Relaxed structures from a DFT study of Cd on Ga's site at the intrinsic stacking fault on (111) in GaSb (F-43m)

They can include metastable forms and reference structures, such as a clean host or a free molecule. Learned potentials proposed many of the starting structures, and made any amorphous part.

A guest at one site (CdGa95Sb96, charge -1), relaxed in r2SCAN:
192
Lattice="13.009 -7.5107 0 0 15.0215 0 0 0 28.3559" pbc="T T T"
Sb 6.503 -3.755 2.635
Sb 10.843 -3.757 2.644
Sb 0 0 2.641
Sb 4.336 0 2.641
Sb 8.671 0.001 2.635
Sb 2.168 3.755 2.641
Sb 6.502 3.754 2.644
Sb 10.842 3.756 2.635
Sb 0 7.509 2.635
Sb 4.336 7.509 2.635
Sb 8.674 7.512 2.635
Sb 2.168 11.269 2.644
Ga 8.671 -5.005 3.521
Ga 6.505 -1.252 3.526
Ga 10.839 -1.25 3.521
Ga 2.168 -1.248 3.534
Ga 0.003 2.502 3.534
Ga 4.334 2.502 3.534
Ga 8.675 2.505 3.521
Ga 2.168 6.259 3.526
Ga 6.507 6.26 3.521
Ga 10.841 6.259 3.526
Ga 0.001 10.012 3.521
Ga 4.336 10.011 3.521
Sb 8.668 -5.004 6.171
Sb 6.503 -1.251 6.179
Sb 10.836 -1.25 6.171
Sb 2.168 -1.246 6.186
Sb 0.005 2.5 6.186
Sb 4.331 2.5 6.186
Sb 8.676 2.507 6.171
Sb 2.168 6.257 6.179
Sb 6.509 6.26 6.171
Sb 10.842 6.26 6.179
Sb 0.001 10.009 6.171
Sb 4.335 10.009 6.171
Ga 10.835 -6.254 7.058
Ga 8.671 -2.503 7.066
Ga 13.002 -2.501 7.058
Ga 2.168 1.252 7.107
Ga 6.51 1.257 7.058
Ga 10.841 1.252 7.061
Ga 4.344 5.01 7.058
Ga 8.674 5.008 7.066
Ga 2.168 8.761 7.066
Ga 6.505 8.763 7.061
Ga 0.002 12.51 7.058
Ga 4.335 12.51 7.058
Sb 8.674 -2.505 9.718
Sb 13.002 -2.499 9.703
Sb 6.511 1.255 9.703
Sb 10.84 1.251 9.71
Sb 4.342 5.011 9.703
Sb 8.67 5.006 9.718
Sb 13.007 4.999 9.703
Sb 2.168 8.764 9.718
Sb 6.504 8.762 9.71
Sb 10.833 8.765 9.703
Sb 4.337 12.51 9.703
Sb 2.167 1.251 9.756
Ga 10.843 -3.757 10.612
Ga 4.364 -0.016 10.604
Ga 8.675 0.001 10.604
Ga 13.007 0.001 10.604
Ga 2.168 3.787 10.604
Ga 6.502 3.754 10.612
Ga 10.84 3.753 10.604
Ga 4.338 7.512 10.604
Ga 8.67 7.512 10.604
Ga 12.981 7.495 10.604
Ga 2.168 11.269 10.612
Ga 6.505 11.264 10.604
Sb 4.416 -0.047 13.24
Sb 2.168 3.848 13.24
Sb 12.929 7.464 13.241
Sb 10.859 -3.767 13.282
Sb 8.703 -0.009 13.272
Sb 13.002 0.03 13.273
Sb 6.484 3.743 13.282
Sb 10.816 3.733 13.273
Sb 4.344 7.542 13.272
Sb 8.641 7.501 13.273
Sb 6.527 11.244 13.273
Sb 2.167 11.288 13.282
Ga 4.373 -2.508 14.145
Ga 6.526 1.219 14.145
Ga 0.015 5.041 14.145
Ga 4.319 5.042 14.145
Ga 12.969 5.003 14.145
Ga 10.817 8.729 14.144
Ga 8.687 -2.513 14.153
Cd 2.168 1.251 14.178
Ga 10.84 1.251 14.165
Ga 8.655 4.997 14.153
Ga 2.167 8.78 14.153
Ga 6.504 8.762 14.165
Sb 10.852 -6.267 16.824
Sb 4.338 -2.49 16.824
Sb 8.675 -2.504 16.827
Sb 6.494 1.244 16.824
Sb 10.842 1.252 16.836
Sb 0.013 5.002 16.824
Sb 4.325 5.002 16.824
Sb 8.672 5.007 16.827
Sb 2.169 8.764 16.827
Sb 6.505 8.763 16.836
Sb -0.001 12.531 16.824
Sb 2.169 1.252 16.941
Ga 10.848 -3.758 17.704
Ga 6.5 -3.749 17.713
Ga 8.666 0.003 17.713
Ga 6.5 3.753 17.704
Ga 10.848 3.762 17.713
Ga 0.003 7.503 17.713
Ga 4.335 7.503 17.713
Ga 8.682 7.514 17.713
Ga 2.169 11.273 17.704
Ga 0.009 0.005 17.759
Ga 4.33 0.005 17.759
Ga 2.169 3.747 17.759
Sb 6.508 -3.754 20.372
Sb 10.844 -3.758 20.364
Sb 4.355 -0.011 20.405
Sb 8.673 -0.004 20.372
Sb 2.168 3.776 20.405
Sb 6.501 3.753 20.365
Sb 10.837 3.757 20.372
Sb 0.003 7.513 20.372
Sb 4.334 7.513 20.372
Sb 8.672 7.507 20.372
Sb 12.991 7.5 20.405
Sb 2.168 11.27 20.364
Ga 8.676 -5.009 21.251
Ga 2.169 -1.251 21.261
Ga 6.517 -1.259 21.279
Ga 10.844 -1.254 21.251
Ga 0.001 2.503 21.261
Ga 4.336 2.503 21.261
Ga 8.67 2.502 21.251
Ga 2.169 6.273 21.279
Ga 6.502 6.257 21.251
Ga 10.83 6.252 21.279
Ga 0 10.018 21.251
Ga 4.337 10.018 21.251
Sb 8.674 -5.008 23.911
Sb 13.007 -5.006 23.918
Sb 6.513 -1.257 23.931
Sb 10.842 -1.253 23.91
Sb 4.338 2.505 23.918
Sb 8.671 2.503 23.911
Sb 2.168 6.269 23.931
Sb 6.503 6.258 23.911
Sb 10.832 6.254 23.931
Sb 0 10.016 23.91
Sb 4.336 10.016 23.911
Sb 2.168 13.768 23.918
Ga 10.84 -6.259 24.802
Ga 4.337 -2.504 24.802
Ga 8.681 -2.508 24.806
Ga 2.169 1.252 24.799
Ga 6.506 1.252 24.802
Ga 10.841 1.252 24.794
Ga 0 5.008 24.802
Ga 4.337 5.008 24.802
Ga 8.665 5.003 24.806
Ga 2.169 8.772 24.807
Ga 6.505 8.763 24.794
Ga 0 12.517 24.802
Sb 10.841 -6.259 27.457
Sb 4.336 -2.504 27.456
Sb 8.677 -2.506 27.46
Sb 2.168 1.252 27.455
Sb 6.504 1.252 27.457
Sb 10.841 1.252 27.451
Sb 0 5.007 27.457
Sb 4.336 5.007 27.457
Sb 8.668 5.004 27.46
Sb 2.168 8.768 27.46
Sb 6.504 8.762 27.451
Sb 0 12.518 27.457
Ga 6.505 -3.756 28.339
Ga 10.844 -3.757 28.347
Ga 0 0 28.342
Ga 4.337 0 28.342
Ga 8.673 0 28.339
Ga 2.169 3.755 28.342
Ga 6.502 3.754 28.347
Ga 10.841 3.755 28.339
Ga 0 7.511 28.339
Ga 4.337 7.511 28.339
Ga 8.673 7.511 28.339
Ga 2.169 11.27 28.347

A guest at one site (CdGa95Sb96, charge -1), relaxed in r2SCAN:
192
Lattice="13.009 -7.5107 0 0 15.0215 0 0 0 28.3559" pbc="T T T"
Sb 10.842 -3.759 2.639
Sb 6.493 -3.749 2.628
Sb 0 0 2.645
Sb 4.333 0.001 2.639
Sb 8.673 0 2.642
Sb 2.168 3.752 2.639
Sb 6.517 3.762 2.627
Sb 10.844 3.758 2.639
Sb 0 7.497 2.627
Sb 4.337 7.51 2.642
Sb 8.676 7.512 2.639
Sb 2.166 11.268 2.639
Ga 8.659 -4.999 3.506
Ga 2.168 -1.251 3.541
Ga 10.841 -1.257 3.527
Ga 6.501 -1.248 3.527
Ga 0.001 2.502 3.54
Ga 4.351 2.512 3.506
Ga 8.678 2.506 3.527
Ga 2.17 6.254 3.527
Ga 6.509 6.262 3.527
Ga 10.842 6.26 3.541
Ga 0.001 9.998 3.506
Ga 4.332 10.016 3.527
Sb 8.654 -4.997 6.149
Sb 4.354 2.514 6.149
Sb 0 9.993 6.149
Sb 10.841 -1.26 6.18
Sb 2.159 -1.247 6.191
Sb 6.498 -1.248 6.18
Sb 0 2.493 6.191
Sb 8.679 2.507 6.18
Sb 2.168 6.251 6.18
Sb 6.511 6.263 6.18
Sb 10.85 6.264 6.191
Sb 4.329 10.018 6.18
Ga 10.807 -6.239 7.062
Ga 4.328 -2.499 7.072
Ga 8.665 -2.503 7.06
Ga 10.844 1.244 7.06
Ga 2.202 1.271 7.062
Ga 6.51 1.258 7.06
Ga 0.001 4.997 7.072
Ga 4.345 5.008 7.06
Ga 8.682 5.012 7.072
Ga 2.165 8.755 7.06
Ga 6.5 8.769 7.06
Ga 0 12.479 7.062
Sb 10.764 -6.215 9.683
Sb 4.318 -2.494 9.726
Sb 8.649 -2.486 9.714
Sb 10.836 1.222 9.714
Sb 2.246 1.296 9.683
Sb 6.532 1.263 9.714
Sb 0 4.986 9.726
Sb 4.36 5.025 9.714
Sb 8.69 5.017 9.726
Sb 2.172 8.733 9.714
Sb 6.476 8.773 9.714
Sb -0.001 12.428 9.683
Ga 10.804 -3.752 10.583
Ga 6.489 -3.746 10.595
Cd 0.001 0 10.607
Ga 4.359 0.031 10.583
Ga 8.673 -0.001 10.597
Ga 10.856 3.721 10.583
Ga 2.206 3.759 10.583
Ga 6.521 3.765 10.595
Ga 0 7.492 10.595
Ga 4.336 7.511 10.596
Ga 8.651 7.541 10.583
Ga 2.153 11.232 10.583
Sb 6.503 -3.755 13.271
Sb 10.84 -3.77 13.265
Sb 4.324 0.007 13.264
Sb 8.673 -0.001 13.269
Sb 2.168 3.741 13.265
Sb 6.505 3.755 13.271
Sb 10.853 3.761 13.265
Sb 0 7.509 13.271
Sb 4.336 7.51 13.269
Sb 8.684 7.518 13.265
Sb 2.156 11.272 13.265
Sb 0 -0.001 13.371
Ga -0.001 4.999 14.15
Ga 8.678 5.01 14.15
Ga 4.329 12.521 14.15
Ga 8.68 -2.509 14.156
Ga 2.157 1.245 14.203
Ga 6.496 1.246 14.156
Ga 10.839 1.26 14.155
Ga 4.327 5.002 14.155
Ga 2.168 8.771 14.156
Ga 6.511 8.757 14.156
Ga 10.85 8.756 14.203
Ga -0.001 12.529 14.203
Sb 4.334 -2.501 16.828
Sb 8.673 -2.503 16.83
Sb 6.506 1.253 16.83
Sb 10.842 1.251 16.83
Sb 0.001 5.003 16.828
Sb 4.338 5.008 16.83
Sb 8.678 5.01 16.828
Sb 2.169 8.762 16.83
Sb 6.505 8.763 16.83
Sb 10.827 -6.25 16.865
Sb 2.184 1.261 16.866
Sb 0.001 12.501 16.865
Ga 6.503 -3.753 17.716
Ga 10.84 -3.747 17.733
Ga 0.002 0.001 17.717
Ga 4.346 -0.002 17.733
Ga 8.674 0.001 17.717
Ga 2.172 3.764 17.734
Ga 6.51 3.758 17.716
Ga 10.836 3.75 17.733
Ga 0.002 7.507 17.716
Ga 4.338 7.511 17.717
Ga 8.666 7.509 17.733
Ga 2.176 11.261 17.733
Sb 6.505 -3.756 20.373
Sb 10.842 -3.75 20.385
Sb 0 0 20.373
Sb 4.342 -0.004 20.385
Sb 8.673 0 20.373
Sb 2.168 3.761 20.385
Sb 6.504 3.755 20.373
Sb 10.836 3.753 20.385
Sb 0 7.511 20.373
Sb 4.337 7.511 20.373
Sb 8.668 7.507 20.385
Sb 2.174 11.263 20.385
Ga 8.673 -5.007 21.26
Ga 2.167 -1.251 21.261
Ga 6.51 -1.254 21.264
Ga 10.841 -1.247 21.264
Ga 0.001 2.502 21.26
Ga 4.337 2.504 21.26
Ga 8.669 2.501 21.264
Ga 2.169 6.264 21.264
Ga 6.501 6.257 21.264
Ga 10.843 6.26 21.261
Ga 0.001 10.014 21.26
Ga 4.342 10.012 21.264
Sb 8.673 -5.007 23.917
Sb 2.167 -1.251 23.915
Sb 6.507 -1.253 23.918
Sb 10.841 -1.249 23.918
Sb 0 2.502 23.915
Sb 4.337 2.503 23.917
Sb 8.67 2.502 23.919
Sb 2.169 6.262 23.919
Sb 6.502 6.258 23.918
Sb 10.842 6.259 23.915
Sb 0 10.014 23.917
Sb 4.339 10.013 23.919
Ga 10.842 -6.259 24.803
Ga 4.336 -2.503 24.797
Ga 8.675 -2.504 24.805
Ga 2.169 1.252 24.803
Ga 6.504 1.251 24.805
Ga 10.841 1.254 24.805
Ga 0.001 5.006 24.797
Ga 4.335 5.007 24.805
Ga 8.674 5.008 24.797
Ga 2.169 8.764 24.805
Ga 6.506 8.761 24.805
Ga 0.001 12.518 24.803
Sb 4.333 -2.502 27.449
Sb 0 5.003 27.449
Sb 8.677 5.009 27.449
Sb 10.842 -6.26 27.457
Sb 8.673 -2.504 27.458
Sb 2.168 1.251 27.457
Sb 6.504 1.251 27.458
Sb 10.841 1.252 27.458
Sb 4.336 5.007 27.458
Sb 2.168 8.763 27.458
Sb 6.505 8.762 27.458
Sb 0 12.519 27.457
Ga 6.499 -3.752 28.335
Ga 10.843 -3.756 28.343
Ga 0.001 0 28.348
Ga 4.336 -0.001 28.343
Ga 8.673 0 28.345
Ga 2.167 3.755 28.343
Ga 6.511 3.759 28.335
Ga 10.841 3.757 28.343
Ga 0.001 7.504 28.335
Ga 4.337 7.511 28.345
Ga 8.675 7.51 28.343
Ga 2.169 11.268 28.343

A guest at one site (CdGa95Sb96, charge -1), relaxed in r2SCAN:
192
Lattice="13.009 -7.5107 0 0 15.0215 0 0 0 28.3559" pbc="T T T"
Sb 6.509 -3.758 2.644
Sb 10.841 -3.756 2.641
Sb 0 0 2.638
Sb 4.336 0 2.641
Sb 8.673 0 2.634
Sb 2.168 3.755 2.641
Sb 6.5 3.752 2.644
Sb 10.841 3.755 2.641
Sb 0 7.516 2.644
Sb 4.336 7.51 2.634
Sb 8.673 7.511 2.641
Sb 2.168 11.266 2.641
Ga 8.676 -5.009 3.532
Ga 2.168 -1.251 3.526
Ga 6.506 -1.252 3.522
Ga 10.841 -1.251 3.522
Ga 0.001 2.503 3.526
Ga 4.334 2.502 3.532
Ga 8.673 2.502 3.522
Ga 2.17 6.26 3.522
Ga 6.504 6.259 3.522
Ga 10.842 6.259 3.526
Ga 0.001 10.018 3.532
Ga 4.337 10.013 3.522
Sb 8.676 -5.009 6.184
Sb 2.167 -1.251 6.181
Sb 6.505 -1.251 6.175
Sb 10.84 -1.253 6.175
Sb 0 2.502 6.181
Sb 4.333 2.501 6.184
Sb 8.674 2.502 6.175
Sb 2.17 6.258 6.175
Sb 6.504 6.26 6.175
Sb 10.842 6.259 6.181
Sb 0 10.018 6.184
Sb 4.335 10.013 6.175
Ga 10.844 -6.261 7.076
Ga 4.338 -2.504 7.059
Ga 8.671 -2.503 7.062
Ga 10.842 1.25 7.062
Ga 2.166 1.25 7.076
Ga 6.507 1.253 7.062
Ga 0.001 5.008 7.059
Ga 4.339 5.008 7.062
Ga 8.672 5.007 7.059
Ga 2.168 8.761 7.062
Ga 6.504 8.764 7.062
Ga 0.001 12.521 7.076
Sb 10.845 -6.262 9.727
Sb 4.338 -2.505 9.708
Sb 8.67 -2.503 9.712
Sb 2.164 1.249 9.727
Sb 10.841 1.248 9.712
Sb 6.507 1.253 9.712
Sb 0 5.009 9.708
Sb 4.339 5.008 9.712
Sb 8.671 5.006 9.708
Sb 2.168 8.759 9.712
Sb 6.502 8.764 9.712
Sb 0 12.523 9.727
Ga 6.504 -3.755 10.608
Ga 10.84 -3.75 10.599
Ga 0.001 0 10.649
Ga 4.343 -0.002 10.599
Ga 8.673 0 10.605
Ga 2.17 3.761 10.599
Ga 6.506 3.756 10.608
Ga 10.837 3.751 10.599
Ga 0 7.509 10.608
Ga 4.337 7.511 10.605
Ga 8.668 7.509 10.599
Ga 2.173 11.262 10.599
Sb 6.503 -3.756 13.276
Sb 10.84 -3.747 13.261
Sb 0 -0.001 13.315
Sb 4.344 -0.004 13.261
Sb 8.672 -0.001 13.27
Sb 10.833 3.749 13.26
Sb 2.169 3.764 13.261
Sb 6.505 3.755 13.276
Sb -0.001 7.509 13.276
Sb 4.336 7.51 13.27
Sb 8.664 7.506 13.26
Sb 2.175 11.26 13.261
Ga 8.672 -2.502 14.168
Ga 6.505 1.249 14.168
Ga 10.837 1.25 14.167
Ga 2.195 1.267 14.165
Ga -0.001 5.004 14.171
Ga 4.335 5.009 14.167
Ga 8.673 5.007 14.171
Ga 13.008 4.973 14.165
Ga 2.169 8.761 14.168
Ga 6.501 8.76 14.167
Ga 10.811 8.778 14.165
Ga 4.334 12.518 14.171
Sb 10.761 -6.212 16.801
Sb 4.32 -2.493 16.839
Sb 8.652 -2.483 16.836
Sb 10.835 1.223 16.835
Sb 2.25 1.299 16.801
Sb 6.535 1.261 16.836
Sb 0.001 4.987 16.839
Sb 4.36 5.028 16.835
Sb 8.692 5.018 16.839
Sb 2.176 8.734 16.836
Sb 6.476 8.771 16.835
Sb 0.001 12.425 16.801
Ga 10.808 -3.75 17.702
Ga 6.49 -3.746 17.711
Cd 0.002 0.001 17.724
Ga 4.36 0.029 17.702
Ga 8.674 0 17.722
Ga 10.856 3.723 17.702
Ga 2.205 3.761 17.702
Ga 6.522 3.765 17.711
Ga 0.001 7.493 17.711
Ga 4.338 7.512 17.722
Ga 8.653 7.54 17.702
Ga 2.156 11.234 17.702
Sb 6.503 -3.754 20.369
Sb 10.849 -3.764 20.366
Sb 4.326 -0.003 20.366
Sb 8.673 0 20.378
Sb 2.161 3.747 20.366
Sb 6.507 3.756 20.369
Sb 10.844 3.766 20.366
Sb 0 7.508 20.369
Sb 4.337 7.511 20.378
Sb 8.684 7.508 20.366
Sb 2.165 11.277 20.366
Sb 0 0 20.476
Ga 8.676 -5.009 21.245
Ga 10.843 -1.262 21.25
Ga 6.496 -1.247 21.25
Ga 4.334 2.502 21.245
Ga 8.682 2.51 21.25
Ga 2.168 6.249 21.25
Ga 6.515 6.263 21.25
Ga 0.001 10.018 21.245
Ga 4.329 10.021 21.25
Ga 2.161 -1.247 21.292
Ga 0.001 2.494 21.292
Ga 10.85 6.264 21.292
Sb 8.674 -5.008 23.907
Sb 2.187 -1.263 23.942
Sb 6.505 -1.255 23.912
Sb 10.843 -1.251 23.912
Sb 0 2.525 23.942
Sb 4.335 2.503 23.907
Sb 8.671 2.505 23.912
Sb 10.823 6.248 23.942
Sb 2.166 6.26 23.912
Sb 6.505 6.256 23.912
Sb 0 10.016 23.907
Sb 4.339 10.016 23.912
Ga 10.842 -6.259 24.799
Ga 4.349 -2.51 24.819
Ga 8.676 -2.504 24.792
Ga 2.168 1.252 24.799
Ga 6.503 1.251 24.792
Ga 10.841 1.254 24.792
Ga 0.001 5.021 24.819
Ga 4.335 5.006 24.792
Ga 8.662 5.001 24.819
Ga 2.169 8.765 24.792
Ga 6.507 8.761 24.792
Ga 0.001 12.519 24.799
Sb 10.839 -6.258 27.456
Sb 4.345 -2.509 27.471
Sb 8.674 -2.505 27.451
Sb 2.17 1.253 27.456
Sb 6.503 1.251 27.451
Sb 10.841 1.253 27.451
Sb 0 5.016 27.471
Sb 4.335 5.006 27.451
Sb 8.665 5.002 27.471
Sb 2.168 8.764 27.451
Sb 6.506 8.762 27.451
Sb 0 12.516 27.456
Ga 6.513 -3.76 28.347
Ga 10.841 -3.755 28.342
Ga 0.001 0 28.338
Ga 4.338 0 28.342
Ga 8.673 0 28.334
Ga 2.169 3.756 28.342
Ga 6.498 3.751 28.347
Ga 10.841 3.755 28.342
Ga 0.001 7.52 28.347
Ga 4.337 7.511 28.334
Ga 8.673 7.511 28.342
Ga 2.169 11.266 28.342

A guest at one site (CdGa95Sb96, charge -1), relaxed in r2SCAN:
192
Lattice="13.009 -7.5107 0 0 15.0215 0 0 0 28.3559" pbc="T T T"
Ga 0.009 0.005 0.015
Ga 4.328 0.005 0.016
Ga 2.169 3.746 0.016
Sb 6.507 -3.754 2.634
Sb 10.843 -3.756 2.63
Sb 8.673 -0.002 2.634
Sb 6.503 3.754 2.631
Sb 10.839 3.756 2.634
Sb 0.002 7.512 2.634
Sb 4.335 7.512 2.634
Sb 8.673 7.508 2.634
Sb 2.168 11.268 2.631
Sb 4.355 -0.011 2.665
Sb 2.169 3.776 2.665
Sb 12.991 7.5 2.665
Ga 8.675 -5.008 3.515
Ga 2.169 -1.251 3.523
Ga 6.517 -1.258 3.541
Ga 10.843 -1.253 3.515
Ga 0.001 2.503 3.522
Ga 4.336 2.503 3.523
Ga 8.672 2.502 3.515
Ga 2.169 6.273 3.541
Ga 6.503 6.258 3.515
Ga 10.83 6.252 3.541
Ga 0 10.016 3.515
Ga 4.337 10.016 3.515
Sb 8.674 -5.008 6.174
Sb 13.008 -5.007 6.18
Sb 6.513 -1.257 6.193
Sb 10.842 -1.253 6.174
Sb 4.338 2.504 6.18
Sb 8.672 2.503 6.175
Sb 2.168 6.268 6.193
Sb 6.504 6.258 6.174
Sb 10.833 6.254 6.193
Sb 0 10.015 6.174
Sb 4.336 10.015 6.174
Sb 2.168 13.768 6.18
Ga 10.841 -6.259 7.064
Ga 4.337 -2.504 7.064
Ga 8.68 -2.507 7.069
Ga 2.169 1.252 7.061
Ga 6.506 1.252 7.064
Ga 10.841 1.252 7.057
Ga 0 5.008 7.064
Ga 4.338 5.008 7.064
Ga 8.667 5.003 7.069
Ga 2.169 8.771 7.07
Ga 6.505 8.763 7.057
Ga 0 12.517 7.064
Sb 10.841 -6.258 9.718
Sb 4.336 -2.504 9.718
Sb 8.676 -2.506 9.722
Sb 2.168 1.251 9.715
Sb 6.504 1.252 9.718
Sb 10.841 1.251 9.711
Sb -0.001 5.006 9.717
Sb 4.337 5.006 9.718
Sb 8.669 5.005 9.722
Sb 2.168 8.766 9.722
Sb 6.504 8.762 9.711
Sb 0.001 12.517 9.718
Ga 6.504 -3.757 10.604
Ga 10.843 -3.756 10.612
Ga 0.001 0 10.606
Ga 4.337 0 10.606
Ga 8.674 0.001 10.604
Ga 2.169 3.755 10.606
Ga 6.503 3.754 10.613
Ga 10.842 3.754 10.604
Ga -0.001 7.511 10.604
Ga 4.338 7.511 10.604
Ga 8.672 7.512 10.604
Ga 2.169 11.268 10.613
Sb 10.84 -3.756 13.279
Sb 0.001 0 13.275
Sb 4.335 0 13.275
Sb 8.672 0.003 13.272
Sb 13.006 -0.002 13.272
Sb 2.168 3.754 13.275
Sb 6.505 3.755 13.28
Sb 10.843 3.753 13.272
Sb 4.339 7.509 13.272
Sb 8.673 7.513 13.272
Sb 2.168 11.265 13.28
Sb 6.502 11.264 13.272
Ga 4.336 -2.504 14.171
Ga 8.666 -2.501 14.162
Ga 6.503 1.25 14.171
Ga 2.167 1.251 14.175
Ga 10.84 1.251 14.171
Ga 0 5.006 14.171
Ga 4.334 5.006 14.171
Ga 8.677 5.009 14.162
Ga 13.007 5.007 14.171
Ga 2.167 8.755 14.162
Ga 6.504 8.762 14.171
Ga 10.841 8.761 14.171
Sb 10.845 -6.257 16.836
Sb 4.334 -2.501 16.836
Sb 8.662 -2.496 16.824
Sb 2.169 1.252 16.842
Sb 6.503 1.254 16.836
Sb 10.842 1.252 16.838
Sb 0.001 5.004 16.836
Sb 4.337 5.004 16.836
Sb 8.686 5.015 16.824
Sb 2.169 8.749 16.825
Sb 6.506 8.763 16.838
Sb 0.004 12.52 16.836
Ga 6.501 -3.753 17.727
Ga 10.827 -3.746 17.708
Ga 0.002 0.001 17.74
Ga 4.337 0.001 17.74
Ga 8.671 0.004 17.727
Ga 2.17 3.755 17.74
Ga 6.521 3.765 17.708
Ga 10.847 3.758 17.727
Ga 0 7.506 17.727
Ga 4.339 7.506 17.727
Ga 8.678 7.515 17.727
Ga 2.17 11.25 17.708
Sb 10.823 -3.745 20.348
Sb 6.523 3.766 20.348
Sb 2.168 11.245 20.348
Sb 6.498 -3.752 20.377
Sb 0.009 0.005 20.388
Sb 4.327 0.005 20.389
Sb 8.667 0.004 20.377
Sb 2.168 3.745 20.389
Sb 10.848 3.758 20.378
Sb 0 7.503 20.377
Sb 4.337 7.504 20.378
Sb 8.679 7.515 20.377
Ga 8.668 -5.001 21.259
Ga 12.976 -4.987 21.259
Ga 10.834 -1.251 21.259
Ga 6.497 -1.247 21.267
Ga 4.37 2.523 21.26
Ga 8.678 2.51 21.259
Ga 2.169 6.25 21.267
Ga 6.513 6.26 21.259
Ga 10.85 6.264 21.267
Ga 0.004 10.007 21.259
Ga 4.334 10.007 21.259
Ga 2.169 13.731 21.26
Sb 12.933 -4.964 23.883
Sb 6.488 -1.242 23.921
Sb 10.819 -1.234 23.915
Sb 4.413 2.548 23.883
Sb 8.7 2.514 23.915
Sb 13.005 2.475 23.915
Sb 2.168 6.24 23.921
Sb 6.527 6.277 23.915
Sb 10.858 6.269 23.921
Sb 4.341 9.986 23.915
Sb 8.646 10.024 23.915
Sb 2.168 13.681 23.883
Ga 10.821 -6.231 24.778
Ga 8.657 -2.495 24.79
Ga 12.976 -2.5 24.778
Cd 2.169 1.251 24.801
Ga 6.526 1.28 24.778
Ga 10.842 1.251 24.795
Ga 4.371 5.012 24.778
Ga 8.69 5.016 24.79
Ga 2.169 8.744 24.791
Ga 6.505 8.762 24.795
Ga 0.014 12.486 24.778
Ga 4.324 12.486 24.778
Sb 10.852 -6.261 27.444
Sb 4.333 -2.493 27.444
Sb 6.494 1.249 27.444
Sb 0.008 4.999 27.444
Sb 4.329 4.999 27.444
Sb 8.675 5.008 27.45
Sb 0.004 12.529 27.444
Sb 8.671 -2.503 27.45
Sb 10.841 1.252 27.454
Sb 2.168 8.761 27.45
Sb 6.505 8.763 27.454
Sb 2.169 1.252 27.554
Ga 10.845 -3.757 28.325
Ga 6.496 -3.749 28.328
Ga 8.664 0.005 28.328
Ga 6.502 3.754 28.325
Ga 10.85 3.761 28.328
Ga 0.001 7.5 28.328
Ga 4.337 7.501 28.328
Ga 8.682 7.516 28.328
Ga 2.169 11.27 28.325
